Relaxed structures from a DFT study of Fe on In's site at the coherent twin boundary on (111) in InAs (F-43m)

They can include metastable forms and reference structures, such as a clean host or a free molecule. Learned potentials proposed many of the starting structures, and made any amorphous part.

A guest at one site (As120FeIn119, net moment 5 μB), relaxed in r2SCAN:
240
Lattice="12.9594 -7.4821 0 0 14.9643 0 0 0 35.287" pbc="T T T"
In 8.64 0 0
In 4.32 7.482 0
As 6.48 -3.741 2.643
As 10.799 -3.741 2.641
As 0 0 2.641
As 4.32 0 2.641
As 8.64 0 2.649
As 2.16 3.741 2.641
As 6.479 3.741 2.643
As 10.8 3.741 2.641
As 0 7.483 2.643
As 4.32 7.482 2.649
As 8.639 7.482 2.641
As 2.16 11.223 2.641
In 8.641 -4.988 3.526
In 2.161 -1.247 3.522
In 6.478 -1.248 3.528
In 10.802 -1.248 3.528
In 0 2.494 3.522
In 4.319 2.494 3.526
In 8.64 2.497 3.528
In 2.158 6.234 3.528
In 6.482 6.234 3.528
In 10.8 6.235 3.522
In 0 9.977 3.526
In 4.32 9.979 3.528
As 8.641 -4.989 6.171
As 10.804 -1.251 6.174
As 2.158 -1.246 6.168
As 6.475 -1.248 6.174
As 0 2.492 6.168
As 4.319 2.493 6.171
As 8.642 2.5 6.174
As 2.156 6.231 6.174
As 6.486 6.234 6.174
As 10.802 6.236 6.168
As 0 9.978 6.171
As 4.319 9.982 6.175
In 10.803 -6.236 7.06
In 4.311 -2.488 7.072
In 8.639 -2.493 7.056
In 2.158 1.246 7.059
In 6.482 1.248 7.056
In 10.801 1.245 7.056
In 0.001 4.978 7.072
In 4.323 4.989 7.056
In 8.65 4.994 7.072
In 2.161 8.727 7.056
In 6.479 8.731 7.056
In 0.001 12.473 7.059
As 10.802 -6.236 9.715
As 4.302 -2.483 9.732
As 8.636 -2.493 9.71
As 2.159 1.246 9.715
As 10.801 1.243 9.71
As 6.483 1.25 9.71
As 0 4.967 9.732
As 4.324 4.989 9.71
As 8.659 4.999 9.732
As 2.159 8.725 9.71
As 6.478 8.732 9.71
As 0 12.472 9.715
In 8.64 -4.989 10.588
In 10.8 -1.252 10.59
In 2.14 -1.236 10.633
In 6.476 -1.245 10.59
In 0 2.47 10.633
In 4.319 2.494 10.588
In 8.643 2.496 10.59
In 2.16 6.23 10.59
In 6.484 6.237 10.59
In 10.82 6.247 10.633
In 0 9.977 10.588
In 4.316 9.978 10.59
As 8.643 -4.99 13.23
As 10.803 -1.269 13.233
As 6.459 -1.24 13.234
As 4.318 2.493 13.23
As 8.657 2.508 13.233
As 2.156 6.213 13.234
As 6.501 6.243 13.233
As 0 9.979 13.23
As 4.303 9.99 13.233
As 2.014 -1.162 13.291
As 0.001 2.324 13.291
As 10.947 6.32 13.292
In 10.829 -3.778 14.103
In 6.478 -3.741 14.106
Fe 0.001 0 14.106
In 4.273 -0.006 14.103
In 8.64 0 14.108
In 2.132 3.704 14.103
In 6.482 3.742 14.106
In 10.818 3.784 14.103
In 0 7.48 14.106
In 4.32 7.482 14.108
In 8.686 7.476 14.103
In 2.142 11.267 14.103
As 0 0 16.566
As 10.804 -3.746 16.748
As 4.313 -0.002 16.748
As 2.155 3.736 16.748
As 10.801 3.747 16.748
As 8.646 7.48 16.748
As 2.158 11.229 16.748
As 6.48 -3.741 16.751
As 8.64 0 16.751
As 6.479 3.741 16.751
As 0 7.482 16.751
As 4.32 7.482 16.751
In 10.83 -6.254 17.593
In 4.318 -2.494 17.63
In 8.642 -2.498 17.627
In 2.129 1.229 17.593
In 6.475 1.246 17.627
In 10.8 1.251 17.627
In -0.001 4.986 17.63
In 4.316 4.984 17.627
In 8.64 4.988 17.63
In 2.158 8.733 17.627
In 6.484 8.728 17.627
In -0.001 12.506 17.593
As 10.811 -6.242 20.247
As 2.147 1.24 20.247
As 0 12.484 20.247
As 4.32 -2.495 20.276
As 8.642 -2.495 20.273
As 6.477 1.244 20.273
As 10.798 1.25 20.273
As 0 4.988 20.276
As 4.316 4.987 20.273
As 8.639 4.988 20.276
As 2.161 8.732 20.273
As 6.481 8.727 20.273
In 8.649 -4.994 21.139
In 2.157 -1.246 21.15
In 4.309 2.488 21.139
In 10.801 6.236 21.15
In -0.001 9.988 21.139
In 6.48 -1.25 21.155
In 10.8 -1.245 21.155
In -0.001 2.491 21.15
In 8.636 2.494 21.155
In 2.158 6.237 21.155
In 6.478 6.232 21.155
In 4.322 9.976 21.155
As 8.644 -4.991 23.788
As 2.158 -1.247 23.796
As 6.48 -1.248 23.8
As 10.799 -1.246 23.8
As -0.001 2.492 23.796
As 4.314 2.491 23.788
As 8.638 2.493 23.8
As 2.159 6.236 23.8
As 6.478 6.234 23.8
As 10.8 6.235 23.796
As -0.001 9.982 23.788
As 4.32 9.975 23.8
In 6.483 -3.744 24.682
In 10.799 -3.742 24.684
In -0.001 -0.001 24.686
In 4.318 -0.001 24.684
In 8.638 -0.001 24.688
In 2.158 3.74 24.684
In 6.474 3.738 24.682
In 10.798 3.741 24.684
In -0.001 7.487 24.682
In 4.319 7.482 24.688
In 8.639 7.481 24.684
In 2.159 11.223 24.684
As 6.481 -3.742 27.338
As 10.799 -3.741 27.34
As -0.001 0 27.342
As 4.319 0 27.34
As 8.639 0 27.343
As 2.159 3.741 27.34
As 6.477 3.74 27.339
As 10.799 3.741 27.34
As -0.001 7.484 27.338
As 4.319 7.482 27.343
As 8.639 7.482 27.34
As 2.159 11.223 27.34
In 8.64 -4.988 28.225
In 2.16 -1.247 28.223
In 6.479 -1.248 28.222
In 10.8 -1.247 28.222
In 0 2.494 28.223
In 4.319 2.494 28.225
In 8.639 2.495 28.222
In 2.159 6.236 28.222
In 6.48 6.234 28.222
In 10.799 6.235 28.223
In 0 9.977 28.225
In 4.32 9.977 28.222
As 8.639 -4.988 30.87
As 2.159 -1.247 30.869
As 6.479 -1.248 30.869
As 10.799 -1.248 30.869
As -0.001 2.494 30.869
As 4.319 2.494 30.87
As 8.639 2.494 30.869
As 2.159 6.235 30.869
As 6.479 6.235 30.869
As 10.799 6.235 30.869
As -0.001 9.975 30.87
As 4.319 9.976 30.869
In 10.799 -6.235 31.752
In 4.32 -2.494 31.753
In 8.639 -2.493 31.752
In 2.159 1.247 31.752
In 6.48 1.247 31.752
In 10.798 1.246 31.752
In 0 4.988 31.753
In 4.32 4.989 31.752
In 8.639 4.988 31.752
In 2.16 8.729 31.752
In 6.479 8.729 31.752
In 0 12.47 31.752
As 10.799 -6.235 34.399
As 4.32 -2.494 34.399
As 8.639 -2.493 34.4
As 2.16 1.247 34.399
As 6.48 1.247 34.4
As 10.798 1.246 34.4
As 0 4.988 34.399
As 4.32 4.989 34.4
As 8.639 4.988 34.399
As 2.16 8.728 34.4
As 6.478 8.729 34.4
As 0 12.47 34.399
In 6.48 -3.741 35.283
In 10.799 -3.741 35.282
In 0 0 35.281
In 4.32 0 35.282
In 2.16 3.741 35.282
In 6.48 3.741 35.283
In 10.799 3.741 35.282
In 0 7.482 35.283
In 8.639 7.482 35.282
In 2.16 11.223 35.282

A guest at one site (As120FeIn119, net moment 5 μB), relaxed in r2SCAN:
240
Lattice="12.9594 -7.4821 0 0 14.9643 0 0 0 35.287" pbc="T T T"
In 6.486 -3.742 -0.002
In 10.813 -3.747 0.014
In 0.004 0.001 0.001
In 4.321 0.001 0.002
In 8.644 -0.002 -0.003
In 2.162 3.739 0.001
In 6.472 3.735 0.015
In 10.799 3.74 -0.002
In 0.004 7.485 -0.003
In 4.322 7.485 -0.002
In 8.64 7.48 -0.002
In 2.163 11.235 0.015
As 6.486 -3.743 2.643
As 0.005 0.001 2.648
As 4.319 0.001 2.648
As 8.645 -0.004 2.642
As 2.162 3.738 2.648
As 10.798 3.739 2.643
As 0.004 7.486 2.642
As 4.322 7.486 2.643
As 8.639 7.479 2.643
As 10.82 -3.752 2.665
As 6.464 3.73 2.666
As 2.163 11.243 2.666
In 8.647 -4.99 3.524
In 6.481 -1.247 3.519
In 10.806 -1.249 3.523
In 8.639 2.491 3.524
In 2.163 6.234 3.518
In 6.479 6.233 3.525
In 10.803 6.235 3.519
In 0.003 9.981 3.524
In 4.323 9.98 3.525
In 2.163 -1.225 3.567
In 0.022 2.482 3.568
In 4.303 2.483 3.567
As 8.664 -4.997 6.168
As 10.82 -1.261 6.167
As 6.481 -1.247 6.161
As 2.161 -1.075 6.225
As 0.15 2.408 6.225
As 4.173 2.408 6.225
As 8.619 2.484 6.168
As 2.162 6.235 6.16
As 6.463 6.22 6.169
As 10.801 6.234 6.161
As 0.006 9.999 6.168
As 4.319 10 6.169
In 10.849 -6.234 7.041
In 4.295 -2.453 7.042
In 8.645 -2.496 7.046
In 6.433 1.25 7.042
In 10.802 1.247 7.047
In 0.024 4.946 7.041
In 4.299 4.945 7.042
In 8.638 4.985 7.046
In 2.163 8.733 7.046
In 6.483 8.729 7.048
In 0.028 12.51 7.043
Fe 2.162 1.247 7.054
As 2.16 1.247 9.516
As 10.805 -6.233 9.695
As 4.315 -2.491 9.696
As 8.637 -2.493 9.699
As 6.474 1.249 9.696
As 10.799 1.247 9.699
As 0.001 4.982 9.695
As 4.319 4.981 9.696
As 8.642 4.989 9.699
As 2.16 8.726 9.699
As 6.48 8.729 9.7
As 0.005 12.474 9.696
In 2.16 -1.212 10.546
In 0.03 2.476 10.545
In 4.289 2.476 10.546
In 8.642 -4.988 10.576
In 10.8 -1.251 10.575
In 6.474 -1.245 10.574
In 8.636 2.494 10.576
In 2.16 6.229 10.574
In 6.478 6.232 10.576
In 10.804 6.238 10.574
In 0.002 9.978 10.575
In 4.317 9.978 10.576
As 2.159 -1.232 13.198
As 6.479 -1.247 13.22
As 10.802 -1.247 13.219
As 0.012 2.487 13.197
As 4.307 2.486 13.198
As 8.637 2.492 13.22
As 12.958 2.497 13.22
As 2.159 6.235 13.22
As 6.476 6.234 13.221
As 10.799 6.235 13.22
As 4.32 9.979 13.22
As 8.64 9.974 13.221
In 6.48 -3.74 14.102
In 10.808 -3.747 14.086
In 0 0.001 14.099
In 4.317 0 14.099
In 8.639 -0.003 14.101
In 2.159 3.739 14.099
In 6.469 3.735 14.087
In 10.796 3.742 14.102
In 0.001 7.484 14.101
In 4.316 7.483 14.102
In 8.638 7.48 14.102
In 2.158 11.235 14.087
As 6.479 -3.741 16.748
As 10.803 -3.744 16.736
As -0.001 0.001 16.745
As 4.318 0 16.746
As 8.639 -0.001 16.748
As 2.158 3.74 16.745
As 6.473 3.738 16.737
As 10.797 3.741 16.748
As -0.001 7.483 16.747
As 4.317 7.483 16.748
As 8.637 7.481 16.748
As 2.158 11.229 16.737
In 10.798 -6.235 17.628
In 4.318 -2.494 17.628
In 8.643 -2.497 17.625
In 12.958 -2.494 17.627
In 2.158 1.247 17.629
In 6.478 1.247 17.628
In 10.798 1.247 17.63
In 4.318 4.988 17.628
In 8.633 4.985 17.626
In 12.958 4.989 17.628
In 2.158 8.735 17.625
In 6.477 8.729 17.63
As 10.798 -6.235 20.274
As 4.318 -2.494 20.275
As 8.64 -2.495 20.273
As 12.958 -2.494 20.274
As 2.158 1.247 20.275
As 6.478 1.247 20.275
As 10.798 1.247 20.276
As 4.318 4.988 20.275
As 8.636 4.987 20.273
As 12.958 4.989 20.275
As 2.158 8.732 20.273
As 6.478 8.729 20.277
In 8.638 -4.988 21.159
In 12.958 -4.988 21.158
In 2.158 -1.247 21.159
In 6.479 -1.248 21.155
In 10.798 -1.247 21.158
In 4.318 2.494 21.159
In 8.637 2.494 21.159
In 12.957 2.495 21.159
In 2.158 6.237 21.155
In 6.477 6.235 21.159
In 10.796 6.235 21.155
In 4.318 9.976 21.159
As 8.638 -4.988 23.804
As 2.158 -1.246 23.804
As 6.479 -1.247 23.801
As 10.798 -1.247 23.804
As -0.001 2.494 23.804
As 4.318 2.494 23.804
As 8.638 2.494 23.804
As 12.958 2.495 23.804
As 2.158 6.236 23.801
As 6.478 6.235 23.805
As 10.798 6.235 23.802
As 4.318 9.977 23.805
In 6.478 -3.741 24.692
In 10.798 -3.741 24.691
In 4.319 -0.001 24.692
In 8.638 -0.001 24.692
In 2.158 3.742 24.692
In 6.478 3.741 24.692
In 10.797 3.742 24.692
In -0.001 7.482 24.692
In 4.317 7.482 24.693
In 8.638 7.482 24.692
In 12.957 7.482 24.692
In 2.158 11.224 24.692
As 6.48 -3.74 27.348
As 10.8 -3.741 27.346
As -0.001 -0.001 27.348
As 4.321 0 27.348
As 8.639 0 27.348
As 2.16 3.743 27.348
As 6.479 3.741 27.347
As 10.799 3.742 27.348
As 0.001 7.482 27.348
As 4.32 7.482 27.348
As 8.64 7.482 27.348
As 2.16 11.224 27.347
In 8.641 -4.988 28.229
In 2.16 -1.247 28.23
In 6.481 -1.247 28.234
In 10.8 -1.247 28.229
In 0 2.494 28.229
In 4.32 2.495 28.23
In 8.64 2.495 28.23
In 2.16 6.237 28.233
In 6.48 6.235 28.23
In 10.799 6.235 28.234
In 0.001 9.977 28.23
In 4.32 9.977 28.23
As 8.642 -4.989 30.875
As 2.161 -1.247 30.875
As 6.483 -1.248 30.881
As 10.801 -1.248 30.875
As 0.001 2.494 30.875
As 4.321 2.494 30.875
As 8.64 2.494 30.875
As 2.161 6.238 30.88
As 6.48 6.234 30.876
As 10.798 6.233 30.881
As 0.001 9.977 30.875
As 4.321 9.977 30.875
In 10.801 -6.235 31.759
In 4.321 -2.494 31.76
In 8.645 -2.496 31.763
In 2.161 1.247 31.757
In 6.481 1.248 31.76
In 10.801 1.247 31.755
In 0.002 4.988 31.759
In 4.321 4.988 31.76
In 8.637 4.986 31.764
In 2.162 8.734 31.763
In 6.481 8.729 31.756
In 0.002 12.47 31.76
As 10.802 -6.237 34.407
As 4.324 -2.493 34.407
As 8.651 -2.5 34.411
As 2.162 1.247 34.403
As 6.482 1.245 34.407
As 10.802 1.246 34.4
As 0.004 4.989 34.406
As 4.321 4.989 34.407
As 8.633 4.982 34.411
As 2.163 8.74 34.411
As 6.482 8.729 34.401
As 0.001 12.471 34.407

A guest at one site (As120FeIn119, net moment 5 μB), relaxed in r2SCAN:
240
Lattice="12.9594 -7.4821 0 0 14.9643 0 0 0 35.287" pbc="T T T"
In 6.48 -3.738 0.002
In 10.802 -3.743 0.002
In 0 0 -0.002
In 8.64 0 -0.002
In 10.798 3.739 0.002
In 0.003 7.481 0.002
In 4.32 7.482 -0.002
In 8.637 7.481 0.002
In 2.16 11.226 0.002
As 6.481 -3.735 2.65
As 10.805 -3.745 2.65
As 0 -0.001 2.645
As 4.32 -0.002 2.641
As 8.641 -0.001 2.645
As 2.159 3.741 2.641
As 6.481 3.741 2.641
As 10.795 3.737 2.65
As 0.006 7.48 2.65
As 4.32 7.483 2.645
As 8.634 7.479 2.65
As 2.159 11.229 2.65
In 8.64 -4.988 3.528
In 2.161 -1.239 3.536
In 6.48 -1.239 3.536
In 10.802 -1.248 3.524
In 0.008 2.49 3.535
In 4.321 2.494 3.513
In 8.633 2.49 3.536
In 2.168 6.231 3.535
In 6.474 6.231 3.536
In 10.799 6.234 3.524
In 0.001 9.976 3.528
In 4.321 9.978 3.524
As 8.64 -4.989 6.173
As 2.162 -1.234 6.184
As 6.479 -1.233 6.184
As 10.801 -1.248 6.168
As 0.014 2.488 6.184
As 4.32 2.494 6.153
As 8.627 2.488 6.184
As 2.172 6.226 6.184
As 6.469 6.226 6.184
As 10.8 6.234 6.168
As 0.001 9.976 6.173
As 4.321 9.977 6.168
In 10.804 -6.235 7.055
In 4.321 -2.494 7.055
In 8.639 -2.491 7.055
In 10.797 1.247 7.055
In 2.182 1.259 7.097
In 6.46 1.259 7.097
In 0.002 4.988 7.055
In 4.321 4.964 7.097
In 8.641 4.988 7.055
In 2.163 8.726 7.055
In 6.479 8.726 7.055
In 0.003 12.473 7.055
As 10.821 -6.23 9.708
As 4.321 -2.491 9.707
As 8.625 -2.48 9.708
As 10.78 1.252 9.708
As 0.004 4.986 9.707
As 8.638 4.986 9.707
As 2.166 8.708 9.708
As 6.475 8.708 9.708
As 0.016 12.485 9.708
As 2.307 1.331 9.764
As 6.335 1.331 9.764
As 4.321 4.819 9.764
In 8.64 -4.989 10.58
In 2.178 -1.204 10.577
In 6.464 -1.204 10.577
In 10.8 -1.248 10.583
In 0.047 2.487 10.577
Fe 4.321 2.493 10.578
In 8.595 2.487 10.577
In 2.19 6.198 10.577
In 6.452 6.198 10.577
In 10.801 6.235 10.583
In 0.001 9.976 10.58
In 4.32 9.975 10.583
As 4.32 2.494 13.038
As 8.64 -4.988 13.223
As 2.162 -1.241 13.221
As 6.479 -1.241 13.221
As 10.8 -1.247 13.226
As 0.007 2.492 13.221
As 8.634 2.492 13.221
As 2.166 6.23 13.221
As 6.476 6.23 13.221
As 10.8 6.235 13.227
As 0.001 9.976 13.223
As 4.321 9.976 13.226
In 6.479 -3.737 14.1
In 10.804 -3.743 14.1
In 0.002 0 14.104
In 4.32 0.036 14.066
In 8.639 0 14.104
In 2.192 3.722 14.066
In 6.449 3.722 14.066
In 10.795 3.739 14.1
In 0.004 7.479 14.1
In 4.32 7.48 14.104
In 8.636 7.479 14.1
In 2.161 11.227 14.1
As 6.481 -3.738 16.746
As 10.802 -3.744 16.746
As 0 0 16.75
As 4.32 0.014 16.72
As 8.64 0 16.75
As 2.173 3.734 16.72
As 6.468 3.734 16.72
As 10.798 3.738 16.746
As 0.004 7.482 16.746
As 4.32 7.482 16.75
As 8.637 7.482 16.746
As 2.159 11.226 16.746
In 4.32 -2.482 17.611
In 8.642 -2.494 17.629
In 2.162 1.248 17.623
In 6.477 1.248 17.624
In 10.801 1.244 17.629
In 0.01 4.982 17.611
In 4.32 4.985 17.624
In 8.629 4.982 17.611
In 12.957 4.988 17.629
In 2.161 8.731 17.629
In 6.478 8.731 17.629
In 10.798 8.727 17.629
As 4.319 -2.488 20.262
As 8.641 -2.494 20.275
As 2.161 1.248 20.27
As 6.478 1.248 20.27
As 10.8 1.246 20.275
As 0.005 4.985 20.262
As 4.319 4.987 20.27
As 8.634 4.985 20.262
As 12.958 4.988 20.275
As 2.16 8.731 20.275
As 6.479 8.731 20.275
As 10.798 8.728 20.275
In 8.639 -4.988 21.158
In 10.804 -1.25 21.151
In 2.159 -1.246 21.153
In 6.479 -1.246 21.153
In 0 2.494 21.153
In 4.319 2.494 21.156
In 8.638 2.494 21.153
In 2.16 6.235 21.153
In 6.478 6.235 21.153
In 10.794 6.232 21.151
In -0.001 9.976 21.158
In 4.319 9.982 21.151
As 8.639 -4.988 23.803
As 2.159 -1.247 23.799
As 6.478 -1.247 23.799
As 10.801 -1.248 23.798
As -0.001 2.494 23.799
As 4.319 2.494 23.801
As 8.638 2.494 23.799
As 2.159 6.235 23.799
As 6.479 6.235 23.799
As 10.796 6.234 23.798
As -0.001 9.976 23.803
As 4.319 9.979 23.798
In 6.478 -3.74 24.689
In 10.799 -3.741 24.689
In 4.318 0 24.689
In 8.64 -0.001 24.685
In 2.159 3.741 24.689
In 6.478 3.741 24.689
In 10.798 3.741 24.689
In -0.001 7.482 24.689
In 4.319 7.484 24.685
In 8.638 7.482 24.689
In 12.957 7.481 24.685
In 2.159 11.224 24.689
As 6.479 -3.741 27.345
As 10.799 -3.74 27.345
As -0.001 0 27.342
As 4.319 0 27.345
As 8.639 0 27.342
As 2.159 3.742 27.345
As 6.479 3.742 27.345
As 10.799 3.742 27.345
As -0.001 7.482 27.345
As 4.319 7.483 27.342
As 8.639 7.482 27.345
As 2.159 11.224 27.345
In 8.639 -4.987 28.227
In 2.159 -1.246 28.227
In 6.48 -1.246 28.227
In 10.799 -1.246 28.227
In -0.001 2.494 28.227
In 4.319 2.495 28.226
In 8.64 2.494 28.227
In 2.16 6.236 28.227
In 6.479 6.236 28.227
In 10.8 6.236 28.227
In 0 9.977 28.227
In 4.319 9.976 28.227
As 8.639 -4.988 30.873
As 12.958 -4.988 30.873
As 2.158 -1.247 30.873
As 6.48 -1.247 30.873
As 10.798 -1.246 30.873
As 4.319 2.494 30.872
As 8.64 2.494 30.873
As 2.159 6.236 30.873
As 6.479 6.236 30.873
As 10.8 6.236 30.873
As -0.001 9.976 30.873
As 4.319 9.975 30.873
In 10.798 -6.235 31.757
In 4.319 -2.495 31.754
In 8.64 -2.494 31.757
In 2.159 1.247 31.755
In 6.479 1.247 31.755
In 10.8 1.247 31.757
In -0.001 4.989 31.754
In 4.319 4.988 31.755
In 8.64 4.989 31.754
In 2.159 8.73 31.757
In 6.48 8.73 31.757
In -0.001 12.47 31.757
As 8.641 -2.495 34.405
As 12.958 -2.493 34.401
As 2.16 1.247 34.401
As 6.48 1.247 34.401
As 10.801 1.246 34.405
As 4.32 4.988 34.401
As 8.641 4.989 34.401
As 12.957 4.987 34.405
As 2.16 8.731 34.405
As 6.479 8.731 34.405
As 10.798 8.728 34.405
As 4.32 12.469 34.401
In 4.32 -0.002 35.282
In 2.159 3.742 35.282
In 6.481 3.742 35.282

A guest at one site (As120FeIn119, net moment 5 μB), relaxed in r2SCAN:
240
Lattice="12.9594 -7.4821 0 0 14.9643 0 0 0 35.287" pbc="T T T"
In 6.479 -3.736 -0.002
In 10.803 -3.742 -0.002
In 4.319 0.025 0.042
In 2.18 3.73 0.042
In 6.459 3.731 0.042
In 10.795 3.74 -0.002
In 0.003 7.481 -0.002
In 8.636 7.481 -0.002
In 2.16 11.229 -0.002
As 6.476 -3.718 2.642
As 10.82 -3.748 2.642
As 0.002 0.002 2.637
As 8.637 0.003 2.638
As 10.779 3.734 2.642
As 0.017 7.469 2.642
As 4.32 7.48 2.637
As 8.622 7.469 2.642
As 2.163 11.246 2.642
As 4.319 0.172 2.701
As 2.308 3.656 2.701
As 6.332 3.657 2.701
In 8.64 -4.987 3.518
In 2.189 -1.208 3.511
In 6.451 -1.208 3.511
In 10.801 -1.246 3.513
In 0.047 2.501 3.511
Fe 4.32 2.495 3.519
In 8.593 2.501 3.511
In 2.179 6.192 3.511
In 6.462 6.193 3.511
In 10.798 6.235 3.513
In 0 9.977 3.518
In 4.32 9.979 3.513
As 4.321 2.495 5.978
As 8.641 -4.987 6.16
As 2.165 -1.241 6.155
As 6.477 -1.241 6.155
As 10.8 -1.246 6.157
As 0.007 2.495 6.155
As 8.634 2.496 6.155
As 2.163 6.23 6.155
As 6.478 6.23 6.155
As 10.8 6.236 6.157
As 0.001 9.977 6.16
As 4.321 9.977 6.157
In 10.806 -6.234 7.04
In 4.321 -2.492 7.041
In 8.639 -2.489 7.04
In 10.796 1.248 7.04
In 2.192 1.266 7.008
In 6.45 1.266 7.008
In 0.003 4.988 7.041
In 4.321 4.954 7.008
In 8.64 4.988 7.041
In 2.164 8.726 7.04
In 6.479 8.726 7.04
In 0.003 12.475 7.04
As 10.803 -6.234 9.695
As 8.638 -2.493 9.695
As 12.958 -2.493 9.695
As 10.798 1.248 9.695
As 2.172 1.253 9.671
As 6.469 1.253 9.671
As 4.321 4.974 9.671
As 8.643 4.989 9.695
As 2.161 8.726 9.695
As 6.481 8.726 9.695
As 0.003 12.472 9.695
As 4.321 12.467 9.695
In 8.64 -4.989 10.575
In 2.164 -1.24 10.565
In 6.477 -1.24 10.565
In 10.798 -1.246 10.576
In 0.009 2.493 10.565
In 4.32 2.494 10.582
In 8.632 2.493 10.565
In 2.165 6.228 10.565
In 6.476 6.228 10.565
In 10.802 6.236 10.576
In 0.001 9.976 10.575
In 4.32 9.973 10.576
As 8.641 -4.989 13.22
As 2.161 -1.244 13.213
As 6.481 -1.244 13.213
As 10.801 -1.248 13.221
As 0.005 2.492 13.213
As 4.321 2.493 13.225
As 8.638 2.492 13.213
As 2.164 6.233 13.213
As 6.478 6.233 13.213
As 10.801 6.235 13.221
As 0.001 9.976 13.22
As 4.321 9.976 13.221
In 6.481 -3.738 14.099
In 10.803 -3.744 14.099
In 0.002 0 14.102
In 4.321 -0.002 14.103
In 8.64 0 14.102
In 2.16 3.741 14.102
In 6.482 3.741 14.102
In 10.798 3.738 14.098
In 0.004 7.48 14.098
In 4.321 7.48 14.102
In 8.638 7.48 14.099
In 2.161 11.226 14.099
As 6.481 -3.741 16.746
As 10.802 -3.743 16.746
As 0.001 -0.001 16.748
As 4.321 -0.001 16.749
As 8.641 -0.001 16.748
As 2.16 3.74 16.749
As 6.481 3.74 16.749
As 10.799 3.74 16.746
As 0.002 7.48 16.746
As 4.321 7.481 16.748
As 8.639 7.48 16.746
As 2.161 11.224 16.746
In 4.32 -2.495 17.632
In 8.641 -2.496 17.63
In 2.16 1.246 17.632
In 6.48 1.246 17.632
In 10.801 1.246 17.63
In 0 4.987 17.632
In 4.32 4.987 17.632
In 8.64 4.987 17.632
In 2.16 8.729 17.63
In 6.48 8.729 17.63
In 10.799 8.728 17.63
In 0 12.468 17.63
As 10.799 -6.236 20.277
As 4.32 -2.495 20.279
As 8.64 -2.495 20.277
As 2.16 1.246 20.278
As 6.48 1.246 20.278
As 10.8 1.246 20.277
As 0 4.987 20.279
As 4.32 4.987 20.278
As 8.64 4.987 20.279
As 2.16 8.729 20.277
As 6.48 8.729 20.277
As 0 12.469 20.277
In 8.64 -4.989 21.161
In 6.48 -1.248 21.161
In 10.799 -1.248 21.161
In 0 2.492 21.161
In 4.32 2.493 21.162
In 8.64 2.492 21.161
In 2.16 6.235 21.161
In 6.479 6.235 21.161
In 10.8 6.234 21.161
In 0 9.975 21.161
In 4.32 9.974 21.161
In 2.159 13.716 21.161
As 8.639 -4.989 23.807
As 2.159 -1.247 23.807
As 6.48 -1.247 23.807
As 10.799 -1.248 23.807
As 0 2.492 23.807
As 4.319 2.493 23.807
As 8.639 2.492 23.807
As 2.161 6.235 23.807
As 6.478 6.235 23.807
As 10.799 6.235 23.807
As 0 9.975 23.807
As 4.319 9.975 23.807
In 6.479 -3.741 24.695
In 10.799 -3.742 24.695
In 4.319 -0.001 24.695
In 8.64 -0.001 24.699
In 2.159 3.74 24.695
In 6.479 3.74 24.695
In 10.798 3.74 24.695
In -0.001 7.481 24.695
In 4.319 7.482 24.699
In 8.639 7.481 24.695
In 12.958 7.481 24.699
In 2.16 11.223 24.695
As 6.479 -3.74 27.35
As 10.8 -3.741 27.35
As 4.319 0 27.35
As 8.642 -0.001 27.355
As 2.159 3.741 27.35
As 6.479 3.741 27.35
As 10.798 3.741 27.35
As 0 7.482 27.35
As 4.319 7.485 27.355
As 8.638 7.482 27.35
As 12.956 7.481 27.355
As 2.159 11.224 27.35
In 8.639 -4.988 28.231
In 2.16 -1.246 28.234
In 6.479 -1.246 28.234
In 10.803 -1.249 28.238
In 0 2.495 28.234
In 4.32 2.494 28.231
In 8.639 2.495 28.234
In 2.16 6.235 28.234
In 6.479 6.235 28.234
In 10.795 6.233 28.238
In 0 9.977 28.231
In 4.32 9.981 28.238
As 8.639 -4.988 30.875
As 10.808 -1.252 30.885
As 2.158 -1.246 30.881
As 6.48 -1.245 30.881
As -0.001 2.493 30.88
As 4.319 2.495 30.877
As 8.638 2.493 30.88
As 2.161 6.236 30.88
As 6.477 6.236 30.881
As 10.789 6.23 30.885
As -0.001 9.977 30.875
As 4.319 9.987 30.885
In 4.319 -2.481 31.775
In 8.642 -2.494 31.759
In 2.161 1.249 31.762
In 6.477 1.249 31.763
In 10.801 1.246 31.759
In 0.01 4.983 31.775
In 4.319 4.987 31.762
In 8.629 4.983 31.775
In 12.956 4.988 31.758
In 2.16 8.733 31.759
In 6.478 8.733 31.759
In 10.797 8.728 31.758
As 4.319 -2.472 34.426
As 8.643 -2.494 34.403
As 2.161 1.249 34.409
As 6.477 1.249 34.409
As 10.801 1.245 34.403
As 0.018 4.978 34.426
As 4.319 4.986 34.409
As 8.62 4.978 34.426
As 12.955 4.988 34.403
As 2.16 8.734 34.403
As 6.478 8.734 34.403
As 10.796 8.727 34.403
In 0 0.001 35.281
In 8.639 0.001 35.282
In 4.319 7.483 35.281
